Relaxed structures: R-3 ZnPdF6(0001) on Fd-3m Si(111)

4 cells of ZnPdF6(0001) on 7 of Si(111), with [11-20] along [2-31]; the film is strained by +4.4% and +4.4% in the plane and −3.7% along its normal. The learned potential PET-MAD placed the film on the substrate, for up to three pairs of terminations. DFT then relaxed up to 6 Å on each side of the interface, with the rest of the substrate held and the rest of the film rigid, and the same atoms of each slab alone.

The strained slab of R-3 ZnPdF6(0001) alone (96 F, 16 Pd and 16 Zn atoms), relaxed in r2SCAN+rVV10:
128
Lattice="-1.9202 9.9774 0 -7.6806 -6.6516 0 0 0 28.8" pbc="T T F"
F -4.666 -3.1 6.647
F -5.626 1.889 6.647
F -8.006 -3.919 6.741
F -7.096 -0.829 6.673
F -3.96 -0.486 6.744
F -8.966 1.07 6.74
F -8.056 4.16 6.673
F -4.92 4.503 6.745
F -1.114 0.195 6.837
F -3.048 2.506 6.798
F -2.074 5.184 6.837
F -4.008 7.495 6.798
Zn -5.67 0.147 7.544
Zn -6.63 5.135 7.544
Pd -7.644 -5.394 7.804
Pd -3.566 -2.021 7.793
Pd -8.604 -0.405 7.804
Pd -4.526 2.968 7.793
F -6.256 -4.245 8.798
F -5.239 -1.487 8.8
F -7.216 0.743 8.799
F -4.312 1.323 8.839
F -6.198 3.502 8.8
F -5.272 6.311 8.838
F -8.103 -1.946 8.948
F -9.063 3.042 8.949
F -2.506 -0.964 8.983
F -1.412 1.746 8.974
F -3.466 4.025 8.983
F -2.372 6.734 8.974
Zn -6.602 -2.6 9.998
Zn -2.7 0.721 10.035
Zn -7.562 2.389 9.998
Zn -3.66 5.709 10.035
F -7.919 -3.595 11.124
F -5.033 -3.278 11.125
F -6.753 -0.935 11.121
F -4.079 -0.269 11.124
F -1.193 0.048 11.125
F -8.879 1.394 11.124
F -5.993 1.711 11.125
F -2.913 2.391 11.121
F -7.713 4.054 11.121
F -5.039 4.72 11.124
F -2.153 5.037 11.125
F -3.873 7.38 11.121
Pd -5.609 0.167 12.209
Pd -1.769 3.493 12.209
Pd -6.569 5.156 12.209
Pd -2.729 8.482 12.209
F -6.179 -4.385 13.293
F -8.306 -2.053 13.295
F -5.225 -1.379 13.288
F -2.339 -1.059 13.293
F -7.139 0.604 13.293
F -4.466 1.272 13.295
F -1.384 1.947 13.288
F -9.266 2.935 13.295
F -6.185 3.61 13.288
F -3.299 3.93 13.293
F -5.426 6.261 13.295
F -2.345 6.936 13.288
Zn -7.53 -5.375 14.399
Zn -3.69 -2.05 14.399
Zn -8.49 -0.387 14.399
Zn -4.65 2.939 14.399
F -7.713 -3.706 15.501
F -5.039 -3.041 15.504
F -6.953 -1.06 15.505
F -3.873 -0.38 15.501
F -1.199 0.285 15.504
F -8.673 1.283 15.501
F -5.999 1.948 15.504
F -3.113 2.265 15.505
F -7.913 3.928 15.505
F -4.833 4.608 15.501
F -2.159 5.274 15.504
F -4.073 7.254 15.505
Pd -6.569 -2.604 16.589
Pd -2.729 0.722 16.589
Pd -7.529 2.385 16.589
Pd -3.689 5.71 16.589
F -6.185 -4.15 17.668
F -8.099 -2.167 17.673
F -5.426 -1.499 17.675
F -2.345 -0.825 17.668
F -7.145 0.838 17.668
F -4.259 1.158 17.673
F -1.586 1.827 17.675
F -9.059 2.821 17.673
F -6.386 3.49 17.675
F -3.305 4.164 17.668
F -5.219 6.147 17.673
F -2.546 6.816 17.675
Zn -1.795 3.497 18.736
Zn -2.755 8.485 18.736
Zn -5.58 0.162 18.758
Zn -6.54 5.151 18.758
F -1.025 0.181 19.831
F -3.086 2.49 19.843
F -1.985 5.169 19.831
F -4.046 7.479 19.843
F -4.102 -0.501 19.871
F -5.062 4.488 19.871
F -7.869 -3.753 19.975
F -4.948 -3.188 20
F -6.934 -0.947 20
F -8.829 1.236 19.975
F -5.908 1.8 20
F -7.894 4.042 20
Pd -7.65 -5.405 21.027
Pd -3.582 -2.035 21.015
Pd -8.61 -0.417 21.027
Pd -4.542 2.953 21.015
Zn -6.516 -2.593 21.221
Zn -7.476 2.396 21.221
F -2.468 -0.958 21.999
F -1.437 1.697 22.042
F -3.429 4.031 21.999
F -2.397 6.686 22.042
F -8.199 -1.945 22.084
F -5.094 -1.633 22.143
F -4.17 1.475 22.07
F -9.159 3.044 22.084
F -6.054 3.356 22.143
F -5.13 6.464 22.07
F -6.538 -4.32 22.165
F -7.498 0.669 22.165
